Relaxed structures from a DFT study of an O vacancy in a stack of amorphous Al2O3 between TiN(001) electrodes with 5.2 more O per nm²

They can include metastable forms and reference structures, such as a clean host or a free molecule. Learned potentials proposed many of the starting structures, and made any amorphous part.

A periodic cell (Al68N65O114Ti65), relaxed in r2SCAN:
312
Lattice="10.79 0 0 0 10.79 0 0.1492 -0.0123 27.499" pbc="T T T"
Ti 8.802 4.15 0.036
N 0.958 0.547 0.13
N 5.134 1.317 0.15
N 9.291 2.181 0.136
N 2.656 2.981 0.146
N 6.785 3.826 0.147
N 0.148 4.615 0.126
Ti 2.295 5.041 0.07
N 4.295 5.501 0.059
N 8.465 6.361 0.119
Ti 10.604 6.853 0.096
Ti 8.056 8.496 0.065
N 7.606 10.464 0.137
N 1.827 7.166 0.222
N 5.915 7.954 0.177
N 10.105 8.848 0.178
N 3.475 9.601 0.189
N 8.857 4.239 2.141
N 9.693 0.105 2.197
Ti 0.969 0.537 2.228
N 3.058 0.917 2.203
Ti 5.129 1.34 2.206
N 7.199 1.751 2.198
Ti 9.284 2.137 2.219
N 0.571 2.58 2.183
Ti 2.674 2.977 2.224
N 4.713 3.407 2.22
Ti 6.751 3.801 2.214
Ti 0.161 4.611 2.2
N 2.232 5.064 2.187
Ti 4.313 5.485 2.24
N 6.368 5.903 2.158
Ti 8.429 6.332 2.196
N 10.53 6.74 2.191
N 3.885 7.557 2.243
Ti 5.9 7.978 2.212
N 8.026 8.406 2.175
N 1.399 9.24 2.22
Ti 3.47 9.63 2.223
N 5.538 10.052 2.202
Ti 7.612 10.489 2.232
Ti 1.859 7.169 2.256
Ti 10.122 8.869 2.259
Ti 9.694 0.098 4.331
N 0.98 0.507 4.328
Ti 3.063 0.913 4.348
N 5.133 1.332 4.324
Ti 7.203 1.75 4.341
N 9.281 2.165 4.322
Ti 0.571 2.584 4.347
N 2.643 2.994 4.328
N 6.787 3.825 4.327
Ti 8.865 4.247 4.314
N 0.151 4.658 4.32
Ti 2.223 5.069 4.315
N 4.301 5.482 4.343
Ti 6.377 5.894 4.317
N 8.449 6.318 4.317
Ti 10.522 6.732 4.298
N 1.81 7.147 4.348
N 5.959 7.975 4.33
Ti 8.035 8.393 4.299
N 10.11 8.813 4.348
Ti 1.393 9.221 4.336
N 3.469 9.633 4.334
Ti 5.546 10.05 4.344
N 7.622 10.469 4.333
Ti 4.719 3.405 4.36
Ti 3.88 7.563 4.374
Ti 0.975 0.486 6.436
Ti 5.138 1.317 6.425
Ti 9.299 2.145 6.433
Ti 2.632 2.991 6.428
Ti 6.799 3.829 6.448
Ti 0.145 4.68 6.424
Ti 8.475 6.351 6.425
N 10.515 6.736 6.448
Ti 5.989 7.982 6.426
Ti 3.468 9.625 6.429
Ti 7.644 10.448 6.432
N 9.702 0.087 6.461
N 3.057 0.913 6.481
N 7.215 1.741 6.474
N 0.569 2.587 6.486
N 4.715 3.405 6.494
N 8.872 4.246 6.477
N 2.217 5.071 6.483
Ti 4.292 5.489 6.464
N 6.385 5.903 6.474
Ti 1.766 7.148 6.46
N 3.888 7.559 6.5
N 8.039 8.396 6.473
Ti 10.099 8.806 6.467
N 1.389 9.217 6.472
N 5.553 10.044 6.474
N 1.019 0.508 8.486
N 5.127 1.323 8.489
N 9.304 2.168 8.478
N 2.643 2.977 8.507
N 6.804 3.81 8.499
N 4.31 5.491 8.517
N 8.437 6.345 8.505
N 1.778 7.132 8.487
N 5.991 7.972 8.511
N 10.083 8.807 8.532
N 3.48 9.621 8.499
N 7.636 10.46 8.536
Ti 8.899 4.227 8.649
N 0.132 4.683 8.565
Ti 3.055 0.88 8.691
Ti 7.225 1.693 8.686
Ti 0.599 2.57 8.696
Ti 4.663 3.342 8.659
Ti 6.451 5.946 8.691
Ti 3.909 7.593 8.66
Ti 5.542 10.041 8.743
Ti 2.159 5.106 8.751
Ti 1.401 9.193 8.809
Ti 9.756 0.105 8.873
Ti 8 8.447 8.889
Ti 10.43 6.771 8.977
O 9.997 0.174 10.548
O 7.168 1.924 10.477
O 4.84 3.604 10.521
O 8.637 4.129 10.542
O 2.506 5.174 10.519
O 6.284 5.594 10.497
O 3.92 7.319 10.533
O 1.568 9.004 10.513
O 5.524 9.969 10.547
O 3.112 0.915 10.593
O 0.581 2.624 10.597
O 10.123 6.908 10.694
Al 6.766 3.779 10.839
Al 4.41 5.542 10.797
O 7.886 8.523 10.798
Al 9.997 3.455 11.487
Al 1.989 1.895 11.647
Al 2.638 8.112 11.566
Al 4.385 0.146 11.73
Al 9.248 7.963 11.844
Al 6.836 9.632 11.954
Al 7.327 1.475 12.259
O 2.646 3.389 12.284
Al 1.88 5.018 12.268
O 3.597 9.391 12.35
Al 10.091 0.082 12.374
O 9.104 2.245 12.436
O 0.128 4.585 12.44
O 8.263 10.667 12.362
O 6.395 3.105 12.509
O 4.486 5.244 12.535
O 1.963 6.814 12.527
O 10.438 9.098 12.526
O 5.978 0.312 12.573
O 1.021 0.858 12.67
Al 4.503 3.339 12.669
O 4.015 1.5 12.885
O 6.054 8.544 13.213
O 8.626 7.776 13.517
Al 4.403 8.741 13.789
O 10.028 0.554 14.242
Al 9.328 2.456 14.194
O 1.887 4.965 14.238
Al 10.426 8.364 14.164
O 8.966 4.241 14.311
Al 10.763 4.677 14.329
Al 4.823 5.613 14.363
O 10.722 6.58 14.444
Al 1.963 6.857 14.425
O 3.828 7.175 14.367
O 1.479 8.623 14.432
Al 0.961 1.189 14.476
O 4.365 3.818 14.477
O 6.577 6.097 14.48
Al 7.122 7.928 14.515
Al 4.089 1.012 14.614
O 0.233 2.84 14.572
O 2.58 1.864 14.835
O 3.868 10.034 14.922
O 8 1.605 14.994
Al 2.686 3.577 15.014
Al 7.845 5.156 15.277
O 7.41 9.688 15.292
Al 8.84 10.697 15.394
O 9.898 9.122 15.689
Al 2.301 9.507 15.674
O 1.323 0.127 15.92
O 5.212 1.481 15.896
Al 6.756 2.28 15.962
O 1.592 6.761 16.216
O 6.117 7.929 16.196
O 6.99 3.975 16.258
O 10.681 4.752 16.32
O 8.712 6.374 16.299
Al 10.572 6.504 16.272
O 4.483 5.562 16.359
O 2.323 3.642 16.787
Al 6.913 9.338 16.958
O 8.882 0.128 17.227
Al 5.498 6.668 17.211
O 2.75 8.795 17.256
O 10.806 1.99 17.425
Al 0.619 3.648 17.41
Al 3.62 4.578 17.549
Al 9.859 9.294 17.487
Al 1.385 0.786 17.598
O 6.935 1.911 17.717
O 3.27 0.917 17.81
Al 5.122 1.382 17.801
O 10.624 7.592 17.801
Al 1.805 7.296 17.858
O 8.179 8.531 17.947
O 5.631 10.168 17.919
Al 8.299 6.755 17.99
Al 6.88 3.833 18.139
O 6.79 5.83 18.111
Al 9.104 1.665 18.213
O 4.851 3.413 18.168
Al 4.127 9.206 18.235
O 0.478 10.148 18.23
O 8.738 3.473 18.377
O 2.613 5.742 18.419
O 4.768 7.571 18.551
O 0.418 3.936 19.212
O 9.285 6.163 19.389
Al 3.263 1.086 19.614
O 1.467 1.22 19.552
Al 9.516 4.403 19.641
O 5.093 1.22 19.673
O 1.493 7.46 19.66
O 3.707 9.951 19.79
O 6.637 3.82 19.896
Al 10.533 7.472 19.911
Al 0.404 10.589 19.941
O 9.53 1.087 19.994
O 4.4 5.336 20.128
Al 4.857 3.553 20.181
Al 2.763 6.188 20.185
Al 5.234 6.938 20.24
O 9.923 9.21 20.158
O 3.209 2.79 20.288
Al 5.642 10.337 20.27
Al 1.539 3.297 20.491
O 6.214 8.562 20.471
O 1.81 5.003 21.143
O 3.694 7.544 21.105
O 7.133 0.199 21.207
O 8.954 3.821 21.247
Al 8.78 10.216 21.188
O 6.626 6.217 21.322
O 1.539 10.018 21.276
Al 6.979 4.374 21.531
Al 3.265 9.26 21.494
O 10.574 6.816 21.645
Al 9.702 2.108 21.689
O 0.607 2.659 21.867
Al 6.998 7.846 21.875
O 4.819 10.211 21.918
O 5.446 3.408 21.962
O 8.492 8.695 22.198
O 9.938 0.294 22.294
Al 0.89 5.684 22.436
Al 6 0.469 22.686
Al 0.749 10.396 22.838
Al 9.805 7.757 22.936
O 7.334 4.614 23.287
O 9.048 2.441 23.406
O 2.904 9.483 23.372
O 4.696 1.42 23.482
O 1.976 6.602 23.474
O 6.392 7.747 23.546
O 0.324 8.792 23.512
O 1.656 0.99 23.555
Al 1.269 2.78 23.632
Al 4.574 3.333 23.554
O 2.793 3.703 23.592
O 0.131 4.534 23.618
Al 9.024 4.304 23.706
O 4.745 5.267 23.794
O 9.008 6.428 23.768
O 7.299 10.666 23.806
Al 3.296 0.381 23.981
Al 6.323 5.95 23.955
Al 2.003 8.215 24.281
Al 3.139 5.569 24.38
Al 8.519 1.083 24.451
Al 6.948 9.068 24.633
O 3.542 7.289 25.348
O 4.883 3.318 25.428
O 9.702 0.247 25.462
O 0.691 2.878 25.457
Al 0.311 4.76 25.531
Al 8.737 6.483 25.543
O 7.442 1.834 25.614
O 9.195 4.507 25.555
O 6.904 6.013 25.622
O 8.221 8.306 25.622
O 5.639 9.695 25.605
O 3.265 0.722 25.676
O 2.095 5.088 25.725
O 1.588 9.109 25.724
O 10.617 6.553 25.768
Ti 4.879 3.369 27.132
Ti 3.912 7.525 27.097
Ti 9.844 0.11 27.219
Ti 7.315 1.715 27.338
Ti 0.743 2.515 27.283
Ti 5.627 9.979 27.347
Ti 3.229 0.909 27.377
Ti 1.541 9.267 27.431
Ti 6.453 5.93 27.463

A periodic cell (Al68N65O113Ti65), relaxed in HSE06:
311
Lattice="10.79 0 0 0 10.79 0 0.1492 -0.0123 27.499" pbc="T T T"
Ti 6.284 5.959 0.032
Ti 8.799 4.108 0.099
Ti 2.294 5.051 0.126
N 4.293 5.487 0.096
Ti 8.08 8.513 0.113
N 0.96 0.545 0.17
N 5.125 1.313 0.19
N 9.281 2.178 0.173
N 2.655 2.973 0.191
N 6.788 3.82 0.198
N 0.144 4.613 0.171
N 8.46 6.364 0.169
Ti 10.613 6.829 0.155
N 5.902 7.946 0.216
N 10.098 8.833 0.219
N 3.465 9.612 0.224
N 7.599 10.452 0.173
N 1.808 7.163 0.263
N 9.681 0.101 2.2
N 3.052 0.917 2.225
Ti 5.141 1.36 2.237
N 7.191 1.74 2.22
N 0.56 2.579 2.204
N 4.703 3.397 2.235
Ti 6.717 3.82 2.248
N 8.85 4.236 2.166
Ti 0.153 4.599 2.25
N 2.223 5.056 2.218
N 6.357 5.904 2.17
Ti 8.388 6.343 2.228
N 10.521 6.734 2.222
N 3.87 7.553 2.247
N 8.018 8.403 2.197
N 1.394 9.24 2.227
N 5.529 10.043 2.233
Ti 0.938 0.517 2.257
Ti 9.256 2.107 2.268
Ti 2.691 2.95 2.259
Ti 4.33 5.452 2.285
Ti 1.875 7.188 2.298
Ti 5.857 7.952 2.252
Ti 10.144 8.893 2.296
Ti 3.425 9.655 2.258
Ti 7.634 10.466 2.271
Ti 9.662 0.121 4.335
N 0.972 0.506 4.335
N 5.113 1.327 4.327
N 9.271 2.163 4.332
N 2.628 2.99 4.329
N 6.775 3.814 4.344
Ti 8.897 4.233 4.333
N 0.139 4.653 4.324
Ti 2.164 5.083 4.334
Ti 6.38 5.896 4.315
N 8.437 6.312 4.327
Ti 10.499 6.677 4.312
N 5.952 7.973 4.333
Ti 7.998 8.41 4.324
Ti 1.385 9.191 4.342
N 3.455 9.624 4.338
N 7.607 10.472 4.342
Ti 3.079 0.883 4.367
Ti 7.166 1.723 4.354
Ti 0.577 2.629 4.365
Ti 4.677 3.38 4.394
N 4.283 5.482 4.361
N 1.79 7.146 4.356
Ti 3.886 7.588 4.391
N 10.089 8.806 4.353
Ti 5.535 10.055 4.361
Ti 0.919 0.456 6.42
Ti 5.147 1.359 6.41
Ti 9.257 2.124 6.413
Ti 2.64 2.974 6.408
Ti 0.117 4.686 6.39
Ti 8.433 6.362 6.414
N 10.495 6.73 6.446
Ti 1.766 7.164 6.441
Ti 5.939 7.932 6.402
Ti 10.115 8.815 6.447
Ti 3.403 9.639 6.405
Ti 7.672 10.43 6.41
N 9.68 0.083 6.471
N 3.039 0.909 6.479
N 7.198 1.735 6.481
N 0.548 2.582 6.483
N 4.696 3.396 6.516
Ti 6.754 3.858 6.452
N 8.854 4.244 6.48
N 2.196 5.065 6.492
Ti 4.309 5.452 6.463
N 6.372 5.907 6.49
N 3.87 7.555 6.503
N 8.014 8.394 6.495
N 1.376 9.213 6.478
N 5.533 10.038 6.47
N 0.993 0.498 8.453
N 5.104 1.33 8.47
N 9.275 2.16 8.454
N 2.625 2.971 8.489
N 6.776 3.81 8.507
N 4.302 5.48 8.506
N 8.41 6.343 8.486
N 1.747 7.133 8.465
N 5.965 7.962 8.499
N 10.073 8.813 8.502
N 3.453 9.614 8.478
N 7.624 10.47 8.506
Ti 3.032 0.857 8.624
Ti 7.198 1.672 8.646
Ti 0.59 2.59 8.615
Ti 4.601 3.32 8.611
Ti 8.908 4.207 8.604
N 0.107 4.688 8.558
Ti 3.918 7.61 8.609
Ti 5.52 10.042 8.65
Ti 2.102 5.112 8.668
Ti 6.448 5.951 8.688
Ti 9.741 0.118 8.827
Ti 7.957 8.467 8.774
Ti 1.376 9.171 8.768
Ti 10.393 6.764 8.928
O 9.946 0.181 10.508
O 3.067 0.908 10.541
O 7.138 1.909 10.459
O 4.781 3.592 10.543
O 8.618 4.116 10.51
O 2.487 5.155 10.47
O 6.243 5.584 10.491
O 3.899 7.304 10.498
O 1.529 9.015 10.476
O 5.522 10.02 10.504
O 0.564 2.624 10.562
Al 4.368 5.518 10.709
O 10.104 6.93 10.654
Al 6.734 3.761 10.751
O 7.87 8.568 10.762
Al 9.987 3.45 11.403
Al 2.616 8.107 11.47
Al 4.361 0.141 11.632
Al 1.941 1.881 11.574
Al 9.24 8.013 11.753
Al 6.809 9.672 11.824
Al 1.879 5.048 12.148
Al 7.273 1.5 12.224
Al 10.053 0.122 12.3
O 2.53 3.365 12.347
O 3.583 9.374 12.286
O 9.143 2.27 12.447
O 0.107 4.621 12.375
O 8.223 10.711 12.386
O 6.369 3.11 12.481
O 4.358 5.241 12.516
O 1.9 6.852 12.486
O 10.386 9.142 12.527
O 5.93 0.288 12.611
O 0.993 0.833 12.629
Al 4.464 3.308 12.552
O 3.987 1.502 12.775
O 6.08 8.526 13.172
O 8.63 7.783 13.494
Al 4.403 8.723 13.689
Al 10.372 8.403 14.146
Al 9.472 2.425 14.175
Al 10.803 4.742 14.159
O 1.964 5.051 14.197
O 10.063 0.616 14.274
Al 4.197 5.468 14.312
O 3.744 7.211 14.325
Al 1.028 1.064 14.434
O 4.194 3.694 14.408
Al 1.871 6.932 14.367
Al 7.263 8.306 14.44
Al 4.197 0.964 14.48
O 0.49 2.888 14.517
O 9.13 4.161 14.513
O 10.701 6.584 14.466
O 1.407 8.663 14.461
O 2.64 1.655 14.821
Al 2.44 3.373 14.791
O 3.909 9.983 14.867
O 8.13 1.709 15.108
O 7.374 9.873 15.317
Al 8.87 0.018 15.458
O 9.795 9.146 15.67
Al 2.353 9.501 15.662
O 5.275 1.457 15.797
Al 6.762 2.342 15.933
O 1.297 0.057 15.951
O 6.379 7.754 15.974
Al 8.743 4.572 16.188
O 4.524 5.576 16.188
O 1.609 6.72 16.196
O 7.063 4.03 16.286
Al 10.614 6.546 16.306
O 10.603 4.728 16.477
O 8.809 6.314 16.483
O 2.321 3.652 16.649
Al 6.917 9.257 16.908
Al 5.616 6.605 17.077
O 2.768 8.773 17.248
O 8.953 0.176 17.264
O 0.102 2.008 17.4
Al 3.617 4.599 17.393
Al 0.745 3.639 17.461
Al 9.891 9.324 17.495
Al 1.431 0.75 17.61
Al 5.183 1.184 17.693
O 6.871 1.943 17.683
O 5.587 10.1 17.695
O 3.311 0.894 17.769
Al 1.807 7.301 17.846
O 10.692 7.665 17.753
O 8.181 8.559 17.942
Al 6.745 3.812 18.149
O 6.816 5.839 18.141
Al 8.311 6.797 18.097
Al 9.251 1.683 18.219
O 4.853 3.578 18.152
O 8.786 3.569 18.19
Al 4.147 9.168 18.231
O 0.479 10.174 18.283
O 2.675 5.753 18.362
O 4.909 7.568 18.415
O 0.458 3.912 19.228
O 9.356 6.192 19.424
O 1.541 1.217 19.543
Al 3.339 1.088 19.571
O 5.167 1.122 19.574
Al 9.548 4.407 19.614
O 1.494 7.412 19.646
O 3.765 9.931 19.78
O 6.648 3.797 19.902
O 9.622 1.203 19.954
Al 10.573 7.492 20.038
Al 0.399 10.648 19.995
O 4.418 5.39 20.147
Al 4.852 3.648 20.198
Al 2.79 6.189 20.171
Al 5.285 6.956 20.185
O 9.925 9.217 20.194
O 3.269 2.782 20.263
Al 5.67 10.329 20.363
Al 1.592 3.283 20.533
O 6.255 8.567 20.478
O 3.725 7.582 21.024
O 1.847 5.005 21.14
O 8.954 3.789 21.169
O 7.17 0.172 21.272
O 6.669 6.219 21.266
O 1.57 10.011 21.27
Al 8.79 10.136 21.306
Al 6.995 4.375 21.541
Al 3.278 9.269 21.504
Al 9.73 2.128 21.695
O 10.626 6.799 21.722
O 0.634 2.675 21.889
Al 7.006 7.812 21.913
O 5.432 3.463 21.97
O 4.836 10.21 21.955
O 10.015 0.287 22.221
O 8.521 8.625 22.25
Al 0.962 5.65 22.492
Al 6.022 0.44 22.776
Al 0.812 10.374 22.86
Al 9.841 7.713 23.036
O 7.363 4.625 23.284
O 9.05 2.432 23.411
O 2.897 9.505 23.383
O 4.717 1.424 23.502
O 2.026 6.611 23.505
O 0.348 8.789 23.536
O 1.668 0.998 23.57
Al 4.568 3.359 23.591
O 2.794 3.7 23.6
O 6.41 7.725 23.576
Al 1.276 2.787 23.7
O 0.143 4.525 23.656
Al 9.038 4.314 23.796
O 4.759 5.276 23.846
O 9.019 6.396 23.84
O 7.337 10.643 23.853
Al 3.3 0.406 24.033
Al 6.346 5.93 24.03
Al 2.053 8.217 24.352
Al 8.515 1.111 24.534
Al 3.178 5.632 24.488
Al 6.96 9.043 24.705
O 3.532 7.306 25.404
O 9.701 0.268 25.513
O 0.699 2.881 25.51
O 4.866 3.324 25.472
O 9.203 4.486 25.613
Al 0.323 4.751 25.603
Al 8.741 6.464 25.63
O 3.268 0.737 25.717
O 7.423 1.845 25.666
O 6.916 5.995 25.677
O 8.234 8.288 25.671
O 5.657 9.694 25.652
O 2.106 5.083 25.773
O 10.619 6.537 25.825
O 1.585 9.126 25.759
Ti 4.872 3.366 27.17
Ti 3.902 7.516 27.193
Ti 9.836 0.133 27.271
Ti 3.228 0.903 27.419
Ti 7.311 1.695 27.393
Ti 0.743 2.519 27.352
Ti 5.618 9.958 27.4
Ti 1.534 9.26 27.463

A periodic cell (Al68N65O113Ti65), relaxed in HSE06:
311
Lattice="10.79 0 0 0 10.79 0 0.1492 -0.0123 27.499" pbc="T T T"
Ti 8.829 4.129 0.054
N 0.171 4.599 0.138
Ti 2.297 5.015 0.097
N 4.32 5.447 0.13
N 8.471 6.347 0.149
Ti 10.616 6.831 0.124
Ti 8.059 8.478 0.09
N 0.97 0.531 0.152
N 5.147 1.309 0.173
N 9.302 2.173 0.154
N 2.667 2.973 0.167
N 6.811 3.816 0.166
N 5.937 7.938 0.22
N 10.114 8.82 0.211
N 3.483 9.61 0.224
N 7.627 10.445 0.172
N 1.821 7.145 0.268
N 8.874 4.23 2.145
N 9.702 0.094 2.185
Ti 0.94 0.523 2.249
N 3.072 0.91 2.219
Ti 5.172 1.36 2.231
N 7.214 1.735 2.207
Ti 9.274 2.09 2.248
N 0.581 2.569 2.193
N 4.73 3.382 2.22
Ti 6.738 3.813 2.239
Ti 0.183 4.574 2.241
N 2.246 5.042 2.197
N 6.383 5.891 2.165
Ti 8.427 6.343 2.231
N 10.54 6.724 2.206
N 3.892 7.542 2.229
N 8.038 8.39 2.187
N 1.413 9.231 2.222
N 5.55 10.035 2.227
Ti 2.716 2.953 2.254
Ti 4.341 5.426 2.268
Ti 1.885 7.152 2.283
Ti 5.896 7.935 2.252
Ti 10.154 8.892 2.281
Ti 3.446 9.655 2.264
Ti 7.669 10.456 2.26
Ti 9.705 0.108 4.331
N 0.997 0.496 4.333
N 5.14 1.32 4.322
Ti 7.202 1.734 4.343
N 9.297 2.155 4.323
Ti 0.587 2.615 4.348
N 2.648 2.981 4.329
N 6.804 3.805 4.331
Ti 8.922 4.233 4.314
N 0.165 4.647 4.322
Ti 2.185 5.079 4.318
Ti 6.42 5.878 4.318
N 8.461 6.304 4.321
Ti 10.511 6.671 4.301
N 5.977 7.964 4.333
Ti 8.02 8.384 4.307
N 10.115 8.796 4.348
Ti 1.429 9.182 4.337
N 3.479 9.616 4.337
Ti 5.535 10.052 4.345
N 7.63 10.464 4.34
Ti 3.092 0.865 4.356
Ti 4.712 3.364 4.37
N 4.31 5.471 4.35
N 1.815 7.137 4.351
Ti 3.915 7.59 4.37
Ti 0.944 0.464 6.423
Ti 5.175 1.341 6.402
Ti 9.287 2.103 6.409
Ti 2.671 2.983 6.407
Ti 6.773 3.85 6.434
Ti 0.167 4.664 6.394
Ti 8.474 6.37 6.404
N 10.526 6.721 6.434
Ti 1.788 7.138 6.444
Ti 5.973 7.937 6.401
Ti 3.437 9.626 6.402
Ti 7.7 10.411 6.412
N 9.71 0.074 6.47
N 3.065 0.903 6.478
N 7.227 1.725 6.467
N 0.577 2.574 6.478
N 4.724 3.389 6.495
N 8.887 4.236 6.464
N 2.22 5.057 6.477
Ti 4.309 5.451 6.456
N 6.399 5.901 6.473
N 3.894 7.551 6.493
N 8.045 8.384 6.477
Ti 10.134 8.818 6.454
N 1.402 9.207 6.472
N 5.561 10.03 6.453
N 9.314 2.153 8.449
N 1.028 0.494 8.467
N 5.133 1.317 8.461
N 2.653 2.964 8.481
N 6.82 3.808 8.459
N 0.139 4.677 8.543
N 4.312 5.483 8.489
N 8.444 6.341 8.479
N 1.783 7.124 8.458
N 5.995 7.957 8.483
N 10.097 8.804 8.512
N 3.478 9.61 8.476
N 7.648 10.456 8.513
Ti 7.238 1.672 8.642
Ti 4.651 3.307 8.626
Ti 8.929 4.203 8.622
Ti 3.94 7.601 8.638
Ti 3.057 0.854 8.669
Ti 0.609 2.581 8.666
Ti 2.146 5.111 8.735
Ti 6.483 5.937 8.664
Ti 5.536 10.036 8.712
Ti 7.985 8.455 8.843
Ti 1.422 9.162 8.798
Ti 9.786 0.104 8.877
Ti 10.411 6.762 8.953
O 7.185 1.931 10.418
O 4.85 3.599 10.441
O 6.296 5.583 10.447
O 10.014 0.171 10.541
O 8.658 4.121 10.5
O 2.488 5.174 10.489
O 3.93 7.298 10.492
O 1.595 8.963 10.488
O 5.497 9.939 10.499
O 3.112 0.92 10.584
O 0.577 2.631 10.564
Al 4.408 5.505 10.715
O 10.104 6.924 10.658
Al 6.762 3.769 10.776
O 7.879 8.533 10.759
Al 10.002 3.458 11.477
Al 1.977 1.913 11.614
Al 2.666 8.077 11.55
Al 4.36 0.147 11.731
Al 9.24 7.989 11.812
Al 6.825 9.648 11.888
Al 7.325 1.482 12.189
O 2.689 3.385 12.224
Al 1.908 4.993 12.284
O 3.61 9.365 12.339
O 8.256 10.673 12.335
Al 10.085 0.096 12.389
O 9.077 2.264 12.422
O 6.376 3.095 12.447
O 0.156 4.557 12.45
O 5.977 0.336 12.463
O 4.519 5.229 12.46
O 2.003 6.787 12.537
O 10.429 9.103 12.521
O 1.017 0.916 12.681
Al 4.497 3.322 12.694
O 4.008 1.48 12.943
O 6.068 8.591 13.227
O 8.606 7.789 13.495
Al 4.4 8.757 13.801
O 10.022 0.562 14.234
Al 9.255 2.51 14.18
Al 4.96 5.635 14.21
Al 10.442 8.356 14.152
O 8.912 4.293 14.297
Al 10.754 4.663 14.342
O 1.907 4.954 14.294
O 10.704 6.564 14.424
Al 1.98 6.847 14.434
O 3.877 7.156 14.366
O 1.489 8.625 14.403
Al 0.956 1.295 14.481
O 4.421 3.888 14.474
Al 7.187 8.119 14.528
O 0.133 2.858 14.593
Al 4.011 1.075 14.678
O 2.563 2.045 14.902
O 3.842 10.071 14.907
O 7.997 1.631 15.037
Al 7.687 5.211 15.18
Al 2.826 3.74 15.257
O 7.401 9.773 15.338
Al 8.863 10.753 15.425
Al 2.271 9.547 15.645
O 9.858 9.103 15.664
O 1.341 0.199 15.886
O 5.192 1.513 15.92
Al 6.743 2.304 15.993
O 6.157 7.919 16.13
Al 10.52 6.458 16.25
O 1.514 6.85 16.203
O 6.968 4 16.283
O 8.658 6.348 16.267
O 10.7 4.727 16.357
O 4.356 5.539 16.55
O 2.354 3.725 17.011
Al 6.89 9.35 16.983
Al 5.483 6.661 17.148
O 2.783 8.828 17.206
O 8.915 0.133 17.26
Al 0.62 3.655 17.509
Al 9.794 9.249 17.456
Al 1.323 0.696 17.643
O 10.824 1.98 17.576
O 6.939 1.917 17.742
O 3.282 0.872 17.817
Al 5.086 1.442 17.82
Al 1.697 7.44 17.815
O 10.492 7.476 17.824
Al 3.603 4.704 17.907
O 8.143 8.52 17.94
Al 8.304 6.738 17.968
O 0.543 9.894 18.029
O 5.647 10.198 17.961
O 6.757 5.873 18.146
O 4.846 3.338 18.199
Al 6.869 3.853 18.152
Al 4.13 9.254 18.214
Al 9.037 1.684 18.29
O 8.722 3.522 18.393
O 2.344 5.915 18.506
O 4.763 7.61 18.472
O 0.379 3.97 19.33
O 1.474 0.712 19.545
O 9.197 6.161 19.462
Al 3.199 1.027 19.61
O 1.404 7.875 19.625
Al 9.452 4.405 19.705
O 5.024 1.261 19.751
O 4.309 5.287 19.793
Al 0.925 9.793 19.783
O 3.734 9.906 19.823
O 6.609 3.806 19.915
Al 10.429 7.435 19.91
O 9.198 1.234 20.06
Al 4.847 3.37 20.145
Al 5.275 6.906 20.087
O 9.981 9.216 20.102
O 3.056 2.77 20.202
Al 2.752 6.284 20.183
Al 5.627 10.318 20.276
O 6.19 8.538 20.4
Al 1.521 3.485 20.636
Al 8.824 10.349 21.029
O 3.736 7.482 21.076
O 7.087 0.161 21.216
O 1.854 5.151 21.225
O 8.908 3.895 21.33
O 6.525 6.219 21.282
O 1.656 9.792 21.424
Al 6.89 4.406 21.542
Al 3.372 9.182 21.614
Al 9.632 2.132 21.667
O 10.636 6.857 21.659
Al 6.95 7.865 21.832
O 0.555 2.685 21.875
O 5.33 3.477 21.94
O 4.872 10.111 21.959
O 8.476 8.697 22.052
O 9.887 0.338 22.271
Al 0.932 5.767 22.56
Al 6.023 0.4 22.715
Al 0.663 10.46 22.737
Al 9.738 7.797 22.88
O 7.29 4.654 23.289
O 9.023 2.453 23.425
O 1.623 0.932 23.54
O 4.714 1.382 23.464
O 2.753 3.531 23.495
O 6.418 7.744 23.541
O 0.218 8.883 23.499
O 3.01 9.446 23.485
Al 1.237 2.725 23.641
Al 4.494 3.335 23.556
O 0.137 4.572 23.64
O 2 6.722 23.606
Al 9.008 4.324 23.669
O 4.686 5.288 23.839
O 9.025 6.455 23.762
O 7.322 10.635 23.837
Al 3.289 0.387 24.005
Al 6.285 5.958 23.998
Al 1.803 8.381 24.225
Al 8.523 1.08 24.47
Al 3.239 5.858 24.599
Al 6.955 9.05 24.672
O 4.863 3.313 25.447
O 9.701 0.258 25.505
O 0.691 2.875 25.477
Al 0.33 4.755 25.532
Al 8.753 6.467 25.548
O 9.197 4.519 25.558
O 3.793 7.267 25.573
O 3.248 0.746 25.698
O 7.449 1.806 25.657
O 2.135 5.088 25.736
O 6.905 6.01 25.65
O 8.225 8.285 25.66
O 5.69 9.704 25.674
O 10.624 6.543 25.804
O 1.572 9.061 25.776
Ti 4.886 3.351 27.137
Ti 9.856 0.108 27.245
Ti 0.754 2.516 27.301
Ti 3.987 7.523 27.301
Ti 3.236 0.891 27.395
Ti 7.332 1.698 27.366
Ti 5.646 9.979 27.397
Ti 6.487 5.908 27.49
Ti 1.567 9.247 27.475
